Relaxed structures from a DFT study of an O vacancy in a stack of amorphous Ta2O5 between TiN(001) electrodes with 5.2 more O per nm²

They can include metastable forms and reference structures, such as a clean host or a free molecule. Learned potentials proposed many of the starting structures, and made any amorphous part.

A periodic cell (N65O111Ta40Ti65), relaxed in r2SCAN:
281
Lattice="10.79 0 0 0 10.79 0 -1.1909 1.031 29.9205" pbc="T T T"
Ti 8.008 9.664 0.039
Ti 9.691 1.395 0.066
Ti 7.178 2.959 0.123
Ti 0.646 3.833 0.144
Ti 6.385 7.191 0.092
Ti 10.491 7.948 0.063
N 2.66 4.257 0.246
Ti 1.382 10.483 0.172
N 7.608 0.919 0.326
N 1.014 1.774 0.318
N 5.104 2.575 0.282
N 9.271 3.387 0.329
N 6.812 5.058 0.302
N 0.144 5.931 0.283
N 4.27 6.777 0.277
N 8.445 7.554 0.266
N 1.843 8.427 0.309
N 5.98 9.26 0.295
N 10.108 10.062 0.315
N 3.461 0.142 0.404
Ti 5.546 0.528 0.415
N 7.201 3.008 2.325
N 0.577 3.853 2.322
Ti 2.661 4.258 2.346
N 4.717 4.681 2.324
Ti 6.8 5.097 2.345
N 8.87 5.498 2.339
Ti 0.152 5.924 2.344
N 2.228 6.333 2.333
Ti 4.287 6.74 2.327
N 6.375 7.154 2.308
N 10.528 7.986 2.322
N 8.039 9.646 2.338
N 1.388 10.48 2.331
Ti 3.435 0.121 2.413
N 5.552 0.528 2.357
Ti 7.669 0.935 2.409
N 9.706 1.354 2.356
Ti 1 1.78 2.382
N 3.059 2.196 2.402
Ti 5.093 2.642 2.389
Ti 9.279 3.442 2.373
Ti 8.454 7.56 2.357
Ti 1.84 8.396 2.355
N 3.892 8.824 2.353
Ti 5.959 9.194 2.392
Ti 10.113 10.06 2.366
Ti 5.559 0.524 4.44
N 7.631 0.942 4.502
Ti 9.698 1.365 4.502
N 0.986 1.773 4.482
Ti 3.069 2.197 4.55
N 5.141 2.606 4.496
Ti 7.211 3.023 4.486
N 9.286 3.436 4.487
Ti 0.57 3.859 4.474
N 2.651 4.266 4.46
Ti 4.723 4.681 4.486
N 6.796 5.091 4.492
Ti 8.868 5.503 4.476
N 0.152 5.921 4.458
Ti 2.231 6.333 4.498
N 4.308 6.747 4.464
Ti 6.383 7.162 4.457
N 8.452 7.575 4.473
Ti 10.524 7.983 4.492
N 1.814 8.408 4.461
Ti 3.893 8.815 4.509
N 5.969 9.234 4.483
Ti 8.044 9.652 4.489
N 10.113 10.071 4.476
Ti 1.397 10.481 4.458
N 3.475 10.899 4.502
N 5.563 0.529 6.615
Ti 7.636 0.949 6.601
Ti 0.97 1.744 6.582
Ti 5.185 2.608 6.613
Ti 9.264 3.46 6.609
N 0.573 3.851 6.612
Ti 2.664 4.277 6.577
Ti 6.808 5.107 6.632
N 8.865 5.516 6.627
Ti 0.127 5.925 6.566
N 2.234 6.337 6.633
Ti 4.344 6.729 6.579
N 6.381 7.162 6.627
Ti 8.422 7.558 6.602
N 10.522 8 6.614
Ti 1.817 8.427 6.557
N 3.896 8.815 6.611
Ti 5.977 9.245 6.592
N 8.047 9.661 6.639
Ti 10.123 10.085 6.576
N 1.401 10.485 6.612
Ti 3.479 10.895 6.59
N 9.698 1.367 6.658
N 3.074 2.187 6.653
N 7.221 3.027 6.662
N 4.737 4.672 6.655
N 1.019 1.755 8.639
Ti 3.065 2.172 8.649
N 9.307 3.481 8.647
N 2.652 4.259 8.614
N 0.153 5.932 8.645
N 1.803 8.407 8.609
N 5.96 9.243 8.604
N 7.636 0.952 8.709
N 5.168 2.58 8.691
N 6.797 5.125 8.747
N 4.311 6.727 8.676
N 8.437 7.577 8.655
Ti -0.216 8.018 8.723
Ti 3.862 8.785 8.719
N 10.124 10.101 8.669
N 3.471 10.905 8.664
Ti 0.574 3.891 8.767
Ti 2.243 6.322 8.79
Ti 9.739 1.353 8.88
Ti 7.259 3.032 8.934
Ti 4.691 4.651 8.949
Ti 8.055 9.673 8.867
Ti 5.572 0.509 8.983
Ti 6.337 7.189 9.017
Ti 1.391 10.493 8.973
Ti 8.885 5.584 9.088
O 0.692 3.815 10.593
O -0.237 8.07 10.608
O 3.689 8.866 10.586
O 7.862 9.6 10.709
O 5.296 11.022 10.732
O 10.004 1.513 10.775
O 7.548 3.156 10.761
O 4.363 4.316 10.761
O 2.297 6.266 10.762
O 6.217 7.534 10.804
O 1.656 10.487 10.759
O 9.051 5.883 10.899
O 3.292 1.757 11.162
Ta 3.5 10.473 11.455
Ta 0.169 2.608 11.917
Ta 9.887 7.236 12.062
Ta 6.8 8.882 12.077
Ta 3.949 3.175 12.219
Ta 2.227 5.802 12.5
O 5.758 2.855 12.565
Ta 7.582 3.481 12.613
O 9.566 3.491 12.743
O 2.091 3.851 12.686
O 4.884 9.564 12.707
O 8.232 7.869 12.796
O 0.383 6.057 12.868
O 1.045 1.289 12.988
O 0.007 8.76 13.096
O 7.123 10.547 13.111
O 7.103 5.192 13.243
O 4.175 5.144 13.302
O 2.627 9.985 13.312
O 2.727 7.375 13.45
O 5.716 7.597 13.639
Ta 0.627 10.349 13.756
O 9.639 11.132 13.893
O 3.828 2.085 14.047
O 7.717 2.344 14.129
Ta 4.009 8.589 14.131
Ta 5.677 5.763 14.397
Ta 7.918 0.509 14.599
O 5.613 4.006 15.409
O 7.848 9.469 15.372
O 4.322 6.877 15.465
O 0.61 10.198 15.643
O 5.965 0.924 15.716
Ta 4.563 2.445 15.656
O 4.199 9.636 15.691
O 6.954 6.322 15.917
O 9.778 7.547 15.931
O 0.337 5.021 16.136
O 3.037 3.563 16.168
O 0.597 2.166 16.434
O 2.012 7.608 16.372
O 8.868 0.948 16.492
Ta 7.926 8.09 16.596
Ta 0.412 6.803 16.837
Ta 1.42 3.776 17.129
Ta 0.003 11.349 17.095
Ta 5.291 10.408 17.152
O 4.061 1.378 17.319
Ta 3.597 6.57 17.255
O 6.177 8.747 17.269
O 7.642 3.367 17.475
O 5.028 5.379 17.614
Ta 6.935 5.121 17.721
O 2.163 5.522 17.849
O 8.257 6.5 17.981
O 8.784 8.984 18.017
O 1.51 10.989 18.188
O 6.694 11.317 18.233
Ta 8.12 1.69 18.311
O 0.037 7.288 18.615
O 3.931 7.69 18.632
O 9.867 1.033 18.746
O 2.358 2.824 18.694
O 0.148 3.92 18.663
O 4.078 10.144 18.658
Ta 3.004 1.034 19.154
O 6.836 5.05 19.535
Ta 9.149 7.705 19.577
O 8.037 2.42 20.075
O 7.192 7.868 20.109
Ta 3.482 8.742 20.222
O 4.525 1.35 20.319
Ta 0.996 3.46 20.283
O 8.977 6.184 20.613
O 2.48 10.322 20.667
O 1.722 1.707 20.754
O 2.198 4.725 20.797
O 2.577 7.368 20.992
O 9.373 8.961 20.998
O 6.968 10.643 20.976
O 5.091 5.967 21.197
Ta 6.985 6.248 21.19
O -0.552 3.494 21.332
O 4.785 8.973 21.444
Ta 5.556 0.861 21.882
Ta 8.392 3.094 21.853
Ta 7.764 9.285 22.015
Ta 3.366 5.762 22.064
O 6.608 2.263 22.31
O 7.667 4.734 22.281
Ta 2.01 11.404 22.492
O 7.122 7.57 22.647
O 3.99 1.282 22.959
O 3.885 4.205 22.979
O 0.37 10.939 23.127
O 1.682 5.853 23.161
O 5.922 10.15 23.242
O 9.082 2.155 23.326
O 1.809 2.319 23.32
O 4.044 7.123 23.303
O 2.868 9.82 23.383
O 8.637 10.158 23.372
Ta 4.458 8.916 23.638
Ta 3.335 2.906 24.37
Ta 9.642 11.503 24.477
Ta 1.37 5.917 24.956
O 0.491 7.638 25.021
O 5.162 3.052 25.221
O 2.466 4.248 25.285
O -0.219 5.063 25.511
O 4.698 8.621 25.468
O 0.266 1.385 25.572
O 2.991 1.467 25.688
O 8.324 1.241 25.803
O 7.9 4.269 25.901
O 9.556 10.004 25.887
O 5.526 5.889 26.011
O 2.692 6.845 25.996
O 1.32 9.859 26.318
Ta 6.109 4.141 26.362
O 9.235 7.23 26.408
Ta -0.058 8.578 26.563
Ta 9.162 5.452 26.79
Ta 4.357 7.16 26.766
Ta 1.661 11.684 26.877
Ta 8.819 11.203 27.479
O 1.912 2.551 28.05
O 5.868 3.743 28.13
O 3.722 5.88 28.148
O 7.682 6.044 28.096
O 0.822 7.649 28.055
O 7.108 10.725 28.144
O 8.578 2.214 28.218
O -0.604 4.868 28.218
O 5.035 8.203 28.176
O 9.41 9.275 28.178
O 2.732 10.579 28.197
O -0.04 11.494 28.157
Ti 1.886 3.102 29.732
Ti 7.649 6.435 29.821
Ti 1.046 7.443 29.838
Ti 3.512 5.688 29.905
Ti 2.718 9.963 29.853

A periodic cell (N65O111Ta40Ti65), relaxed in r2SCAN:
281
Lattice="10.79 0 0 0 10.79 0 -1.1909 1.031 29.9205" pbc="T T T"
Ti 8.048 9.64 0.048
Ti 9.733 1.372 0.065
Ti 7.219 2.931 0.108
Ti 0.686 3.81 0.135
Ti 6.42 7.169 0.073
Ti 10.533 7.924 0.059
N 2.7 4.233 0.237
Ti 1.42 10.457 0.162
N 7.649 0.897 0.324
N 1.056 1.749 0.317
N 5.148 2.549 0.277
N 9.312 3.362 0.325
N 6.851 5.035 0.294
N 0.188 5.909 0.279
N 4.312 6.752 0.267
N 8.485 7.529 0.263
N 1.883 8.404 0.305
N 6.018 9.237 0.289
N 10.15 10.038 0.319
N 3.505 0.117 0.405
Ti 5.59 0.504 0.412
N 7.247 2.983 2.317
N 0.625 3.826 2.315
Ti 2.708 4.231 2.336
N 4.763 4.654 2.317
Ti 6.844 5.071 2.337
N 8.917 5.472 2.329
Ti 0.201 5.898 2.337
N 2.276 6.306 2.328
Ti 4.333 6.714 2.318
N 6.421 7.129 2.3
N 10.576 7.961 2.318
N 8.085 9.621 2.335
N 1.437 10.454 2.333
Ti 3.482 0.092 2.415
N 5.599 0.502 2.356
Ti 7.716 0.911 2.408
N 9.754 1.328 2.352
Ti 1.05 1.755 2.378
N 3.106 2.17 2.399
Ti 5.139 2.617 2.384
Ti 9.326 3.416 2.366
Ti 8.498 7.533 2.352
Ti 1.892 8.371 2.35
N 3.939 8.799 2.352
Ti 6.002 9.167 2.388
Ti 10.165 10.033 2.366
Ti 5.613 0.496 4.446
N 7.686 0.915 4.496
Ti 9.751 1.338 4.494
N 1.039 1.744 4.481
Ti 3.122 2.167 4.548
N 5.194 2.579 4.491
Ti 7.262 2.995 4.474
N 9.338 3.407 4.479
Ti 0.622 3.831 4.465
N 2.702 4.237 4.452
Ti 4.773 4.652 4.476
N 6.848 5.063 4.48
Ti 8.922 5.474 4.467
N 0.205 5.892 4.451
Ti 2.283 6.303 4.493
N 4.361 6.718 4.453
Ti 6.434 7.134 4.451
N 8.506 7.547 4.464
Ti 10.581 7.955 4.487
N 1.868 8.38 4.456
Ti 3.946 8.788 4.507
N 6.023 9.206 4.478
Ti 8.101 9.624 4.483
N 10.168 10.044 4.474
Ti 1.451 10.453 4.465
N 3.529 10.872 4.512
N 5.626 0.501 6.625
Ti 7.709 0.924 6.583
Ti 1.027 1.723 6.584
Ti 5.24 2.595 6.607
N 7.279 2.999 6.645
Ti 9.323 3.427 6.6
N 0.628 3.819 6.605
Ti 2.714 4.229 6.57
N 4.793 4.643 6.64
Ti 6.872 5.077 6.612
N 8.922 5.485 6.621
Ti 0.179 5.886 6.557
N 2.29 6.301 6.618
Ti 4.404 6.692 6.56
N 6.444 7.13 6.619
Ti 8.487 7.531 6.586
N -0.207 7.968 6.609
Ti 1.877 8.394 6.551
N 3.958 8.784 6.604
Ti 6.046 9.206 6.588
N 8.111 9.631 6.637
Ti 10.178 10.054 6.57
N 1.464 10.456 6.626
Ti 3.536 10.87 6.601
N 9.759 1.337 6.653
N 3.133 2.155 6.66
N 1.075 1.732 8.636
N 9.357 3.448 8.635
N 2.7 4.221 8.617
N 0.204 5.895 8.629
N 1.877 8.369 8.604
N 6.049 9.207 8.592
N 7.713 0.926 8.709
Ti 3.119 2.171 8.685
N 5.24 2.566 8.675
N 6.863 5.097 8.729
N 4.375 6.69 8.653
N 8.505 7.548 8.652
Ti -0.152 7.976 8.718
Ti 3.94 8.71 8.708
N 10.184 10.063 8.674
N 3.549 10.864 8.723
Ti 0.625 3.852 8.789
Ti 2.292 6.28 8.757
Ti 5.705 0.511 8.879
Ti 9.787 1.326 8.903
Ti 4.754 4.638 8.948
Ti 8.131 9.624 8.882
Ti 1.428 10.452 8.924
Ti 7.325 3.032 8.955
Ti 6.417 7.151 8.987
Ti 8.943 5.553 9.068
O 0.636 3.778 10.603
O -0.123 7.984 10.602
O 3.929 8.808 10.565
O 4.407 4.38 10.739
O 2.298 6.217 10.712
O 1.749 10.453 10.711
O 5.475 11.066 10.67
O 10.065 1.49 10.78
O 7.601 3.186 10.764
O 6.313 7.451 10.788
O 7.963 9.527 10.763
O 9.061 5.861 10.894
O 3.307 1.869 10.993
Ta 3.65 10.565 11.106
Ta 0.194 2.569 11.983
Ta 9.931 7.185 12.043
Ta 6.892 8.75 12.09
Ta 3.958 3.204 12.186
O 5.757 2.841 12.436
Ta 2.244 5.785 12.454
Ta 7.551 3.522 12.63
O 2.044 3.791 12.648
O 9.544 3.407 12.777
O 0.378 6.023 12.872
O 8.24 7.758 12.852
O 4.077 10.031 12.883
O 0.933 1.12 13.05
O -0.157 8.808 13.052
O 4.109 5.162 13.229
O 6.787 10.4 13.185
O 7.002 5.209 13.271
O 2.682 7.415 13.275
O 5.541 7.732 13.499
O 9.324 11.176 13.921
O 3.836 2.172 14
Ta 0.285 10.325 13.958
O 7.542 2.376 14.126
Ta 3.623 8.776 14.243
Ta 5.572 5.975 14.35
O 2.065 9.749 14.451
Ta 7.605 0.525 14.623
O 5.426 4.115 15.391
O 4.134 6.901 15.426
O 7.665 9.546 15.47
Ta 4.448 2.544 15.663
O 5.851 1.011 15.779
O 4.331 9.586 15.814
O -0.085 10.075 15.85
O 6.772 6.446 15.917
O 9.581 7.484 15.934
O 2.83 3.511 16.129
O 0.119 4.95 16.142
O 1.811 7.551 16.294
O 0.421 2.065 16.489
O 8.636 1.081 16.572
Ta 7.821 8.185 16.708
Ta 0.227 6.743 16.819
Ta 1.216 3.699 17.113
Ta 3.394 6.568 17.217
Ta 5.214 10.461 17.258
Ta -0.252 11.296 17.266
O 3.95 1.4 17.366
O 7.45 3.497 17.48
O 6.165 8.826 17.528
O 4.846 5.422 17.625
Ta 6.752 5.229 17.732
O 1.988 5.479 17.788
O 8.101 6.59 18.023
O 8.822 9.063 18.054
Ta 7.958 1.817 18.326
O 1.359 10.984 18.25
O 6.535 0.676 18.352
O -0.076 7.221 18.614
O 3.665 7.724 18.581
O 2.213 2.827 18.688
O -0.009 3.881 18.682
O 3.961 10.159 18.703
O 9.627 1.045 18.88
Ta 2.881 1.051 19.154
O 6.68 5.16 19.548
Ta 9.09 7.726 19.618
O 7.926 2.609 20.101
O 7.148 7.948 20.182
Ta 3.347 8.748 20.229
O 4.409 1.375 20.337
Ta 0.893 3.476 20.294
O 8.876 6.193 20.631
O 2.374 10.332 20.705
O 1.629 1.735 20.785
O 2.116 4.742 20.763
O 2.454 7.374 21.014
O 9.332 8.967 21.04
O 6.92 10.694 20.971
O 4.996 6.018 21.213
Ta 6.89 6.291 21.226
O -0.622 3.551 21.387
O 4.69 8.947 21.417
Ta 5.49 0.903 21.863
Ta 8.31 3.16 21.882
Ta 3.27 5.761 22.049
Ta 7.678 9.314 22.01
O 6.535 2.301 22.328
O 7.56 4.793 22.328
Ta 1.96 11.419 22.513
O 6.984 7.625 22.683
O 3.826 4.201 22.948
O 3.94 1.302 22.972
O 1.603 5.803 23.163
O 5.858 10.17 23.192
O 0.327 10.931 23.152
O 9.019 2.154 23.326
O 3.919 7.121 23.309
O 1.759 2.327 23.353
O 2.842 9.837 23.398
O 8.572 10.172 23.378
Ta 4.418 8.902 23.603
Ta 3.322 2.908 24.356
Ta 9.592 11.506 24.459
Ta 1.368 5.9 24.966
O 0.496 7.627 25.016
O 5.157 3.049 25.199
O 2.481 4.256 25.298
O 4.716 8.6 25.432
O -0.212 5.046 25.522
O 0.229 1.377 25.589
O 2.978 1.47 25.679
O 8.291 1.216 25.813
O 7.904 4.261 25.891
O 9.555 9.989 25.881
O 5.535 5.876 25.992
O 2.694 6.845 26.012
Ta 6.111 4.127 26.344
O 1.327 9.852 26.301
O 9.247 7.213 26.41
Ta -0.051 8.572 26.551
Ta 4.371 7.16 26.738
Ta 9.164 5.438 26.795
Ta 1.645 11.678 26.853
Ta 8.833 11.184 27.472
O 0.842 7.64 28.046
O 1.927 2.532 28.052
O 5.896 3.722 28.116
O 3.76 5.857 28.136
O 7.701 6.028 28.102
O 8.613 2.194 28.217
O -0.586 4.849 28.215
O 5.055 8.189 28.161
O 9.433 9.257 28.176
O 2.739 10.561 28.183
O 7.132 10.702 28.151
O -0.021 11.468 28.165
Ti 1.925 3.078 29.73
Ti 7.685 6.415 29.83
Ti 1.084 7.421 29.82
Ti 2.756 9.947 29.829
Ti 3.557 5.667 29.884

A periodic cell (N65O111Ta40Ti65), relaxed in HSE06:
281
Lattice="10.79 0 0 0 10.79 0 -1.1909 1.031 29.9205" pbc="T T T"
Ti 4.741 4.658 0.016
Ti 9.729 1.386 0.107
Ti 7.204 2.908 0.148
Ti 6.423 7.199 0.108
Ti 10.538 7.922 0.107
Ti 8.059 9.666 0.102
Ti 0.714 3.833 0.161
Ti 1.404 10.44 0.188
N 5.155 2.549 0.317
N 2.702 4.237 0.276
N 6.86 5.042 0.337
N 0.186 5.911 0.315
N 4.326 6.758 0.306
N 8.487 7.534 0.305
N 1.888 8.423 0.341
N 6.027 9.244 0.324
N 7.656 0.903 0.354
N 1.063 1.757 0.355
N 9.318 3.369 0.364
N 10.168 10.043 0.353
N 3.52 0.127 0.45
Ti 5.62 0.502 0.461
N 7.255 2.987 2.335
N 0.628 3.836 2.329
N 4.765 4.658 2.324
N 8.924 5.478 2.337
N 2.282 6.316 2.347
N 6.422 7.135 2.304
N 10.582 7.968 2.331
N 1.442 10.46 2.332
Ti 3.448 0.125 2.446
N 5.606 0.512 2.373
Ti 7.739 0.918 2.45
N 9.759 1.334 2.366
Ti 1.062 1.735 2.397
N 3.114 2.184 2.406
Ti 5.133 2.656 2.421
Ti 9.343 3.437 2.385
Ti 2.696 4.211 2.363
Ti 6.867 5.1 2.351
Ti 0.179 5.923 2.368
Ti 4.369 6.695 2.352
Ti 8.474 7.524 2.373
Ti 1.924 8.413 2.387
N 3.947 8.809 2.362
Ti 5.986 9.147 2.422
N 8.094 9.631 2.355
Ti 10.208 10.031 2.397
N 2.713 4.246 4.446
N 0.206 5.893 4.446
Ti 6.448 7.171 4.446
Ti 5.664 0.489 4.461
N 7.692 0.926 4.497
Ti 9.706 1.363 4.489
N 1.041 1.761 4.482
N 5.199 2.584 4.488
Ti 7.249 2.957 4.479
N 9.338 3.415 4.478
Ti 0.647 3.876 4.474
Ti 4.753 4.675 4.478
N 6.85 5.068 4.482
Ti 8.956 5.458 4.47
Ti 2.262 6.307 4.491
N 4.363 6.733 4.457
N 8.519 7.556 4.467
Ti 10.596 7.924 4.486
N 1.866 8.383 4.456
Ti 3.945 8.775 4.503
N 6.033 9.212 4.483
Ti 8.106 9.682 4.482
N 10.167 10.052 4.477
Ti 1.439 10.446 4.462
N 3.54 10.874 4.514
Ti 3.151 2.188 4.562
Ti 7.723 0.931 6.543
Ti 2.701 4.19 6.539
Ti 0.152 5.91 6.522
Ti 4.451 6.666 6.526
Ti 1.907 8.448 6.518
Ti 10.219 10.059 6.544
N 5.637 0.508 6.612
N 9.761 1.343 6.642
Ti 1.037 1.695 6.565
Ti 5.238 2.631 6.578
N 7.286 3.005 6.636
Ti 9.322 3.451 6.585
N 0.628 3.829 6.592
N 4.794 4.648 6.632
Ti 6.896 5.097 6.604
N 8.93 5.494 6.619
N 2.296 6.303 6.597
N 6.442 7.138 6.615
Ti 8.459 7.521 6.567
N -0.2 7.979 6.593
N 3.96 8.788 6.592
Ti 6.017 9.191 6.563
N 8.116 9.639 6.623
N 1.466 10.46 6.624
Ti 3.504 10.911 6.585
N 3.138 2.168 6.651
N 1.089 1.734 8.593
Ti 3.146 2.201 8.649
N 5.233 2.579 8.642
N 9.356 3.461 8.6
N 2.702 4.22 8.588
N 0.2 5.905 8.595
N 4.383 6.699 8.619
N 8.505 7.547 8.611
N 1.876 8.381 8.565
N 6.047 9.205 8.552
N 10.194 10.072 8.632
N 7.719 0.936 8.686
Ti 0.641 3.869 8.741
N 6.87 5.113 8.689
Ti 2.288 6.277 8.709
Ti -0.128 7.965 8.678
Ti 3.92 8.682 8.678
N 3.541 10.874 8.692
Ti 5.728 0.499 8.818
Ti 8.148 9.658 8.837
Ti 9.749 1.34 8.867
Ti 7.315 3.015 8.922
Ti 4.733 4.66 8.92
Ti 6.423 7.179 8.947
Ti 1.412 10.476 8.893
Ti 8.953 5.559 9.021
O 0.631 3.771 10.547
O 3.915 8.817 10.507
O -0.117 8.006 10.55
O 5.477 11.07 10.602
O 10.052 1.498 10.727
O 7.576 3.193 10.72
O 4.398 4.388 10.704
O 2.299 6.225 10.664
O 6.308 7.464 10.734
O 7.963 9.533 10.716
O 1.751 10.476 10.657
O 9.083 5.876 10.825
O 3.315 1.878 10.958
Ta 3.66 10.583 11.024
Ta 0.173 2.58 11.923
Ta 9.944 7.197 11.982
Ta 6.909 8.749 12.034
Ta 3.951 3.215 12.151
O 5.74 2.837 12.399
Ta 2.255 5.798 12.401
Ta 7.528 3.509 12.59
O 2.042 3.811 12.587
O 9.524 3.41 12.712
O 0.394 6.046 12.811
O 8.246 7.742 12.777
O 4.085 10.031 12.804
O 0.89 1.132 13.002
O -0.176 8.814 13.007
O 4.103 5.158 13.199
O 2.706 7.416 13.225
O 6.794 10.36 13.167
O 6.979 5.183 13.253
O 5.55 7.721 13.456
Ta 0.282 10.33 13.902
O 9.308 11.142 13.897
O 3.825 2.212 13.979
O 7.537 2.339 14.058
Ta 3.635 8.795 14.17
Ta 5.562 5.986 14.32
O 2.061 9.737 14.353
Ta 7.601 11.291 14.6
O 5.417 4.117 15.382
O 4.127 6.931 15.386
O 7.653 9.549 15.482
Ta 4.443 2.556 15.641
O 5.834 1.013 15.751
O 4.295 9.618 15.756
O -0.034 10.149 15.809
O 6.755 6.439 15.877
O 9.564 7.518 15.944
O 2.841 3.509 16.147
O 0.133 4.994 16.172
O 1.8 7.591 16.31
O 0.412 2.175 16.45
O 8.638 1.092 16.528
Ta 7.765 8.161 16.699
Ta 0.21 6.785 16.818
Ta 1.252 3.763 17.147
Ta -0.229 0.608 17.188
Ta 3.397 6.636 17.193
Ta 5.176 10.465 17.217
O 3.965 1.413 17.363
O 7.403 3.454 17.477
O 6.094 8.806 17.464
O 4.836 5.473 17.587
Ta 6.721 5.197 17.717
O 2.023 5.522 17.778
O 8.06 6.548 17.986
O 8.717 8.998 18.084
O 1.36 11.065 18.203
Ta 7.934 1.78 18.299
O 6.536 11.402 18.315
O -0.116 7.224 18.607
O 3.654 7.741 18.594
O 2.242 2.859 18.712
O 0.037 3.912 18.709
O 3.919 10.161 18.664
O 9.629 1.041 18.808
Ta 2.874 1.06 19.141
O 6.64 5.116 19.519
Ta 9.035 7.692 19.611
O 7.92 2.525 20.078
O 7.117 7.875 20.183
Ta 3.334 8.782 20.231
Ta 0.907 3.474 20.321
O 4.404 1.275 20.356
O 8.854 6.129 20.584
O 2.288 10.312 20.662
O 1.666 1.741 20.782
O 2.1 4.743 20.846
O 2.526 7.375 21.037
O 6.968 10.595 21.046
O 9.329 8.877 21.069
O 5.013 5.974 21.247
Ta 6.909 6.222 21.216
O -0.631 3.445 21.374
O 4.642 9.123 21.432
Ta 5.479 0.768 21.864
Ta 8.294 3.048 21.873
Ta 3.295 5.763 22.087
Ta 7.734 9.24 22.098
O 6.528 2.179 22.287
O 7.57 4.686 22.283
Ta 1.952 11.4 22.505
O 7.089 7.517 22.683
O 3.96 1.23 23.001
O 3.827 4.205 22.998
O 0.318 10.963 23.144
O 1.654 5.864 23.224
O 4 7.153 23.306
O 5.891 10.069 23.272
O 8.992 2.087 23.351
O 1.796 2.301 23.35
O 2.773 9.815 23.399
O 8.621 10.098 23.456
Ta 4.369 8.928 23.666
Ta 3.327 2.883 24.375
Ta 9.606 11.481 24.512
Ta 1.363 5.877 25.016
O 0.519 7.611 25.113
O 5.145 3.078 25.251
O 2.439 4.202 25.298
O 4.607 8.622 25.5
O 0.25 1.35 25.616
O -0.234 5.044 25.56
O 2.982 1.465 25.723
O 8.322 1.209 25.866
O 9.571 9.986 25.947
O 7.883 4.288 25.951
O 5.538 5.905 26.066
O 2.705 6.759 26.059
Ta 6.097 4.147 26.397
O 1.336 9.848 26.369
O 9.257 7.217 26.475
Ta -0.039 8.569 26.627
Ta 9.165 5.446 26.842
Ta 4.358 7.167 26.797
Ta 1.658 11.671 26.896
Ta 8.84 11.18 27.528
O 1.942 2.519 28.115
O 0.852 7.653 28.118
O 5.891 3.729 28.161
O 3.757 5.877 28.204
O 7.713 6.035 28.163
O 5.061 8.192 28.209
O 9.441 9.262 28.234
O 2.736 10.567 28.248
O 7.144 10.709 28.212
O -0.014 11.477 28.204
O 8.618 2.188 28.276
O -0.582 4.857 28.257
Ti 1.949 3.06 29.778
Ti 7.69 6.4 29.877
Ti 1.087 7.441 29.889
Ti 2.76 9.959 29.884
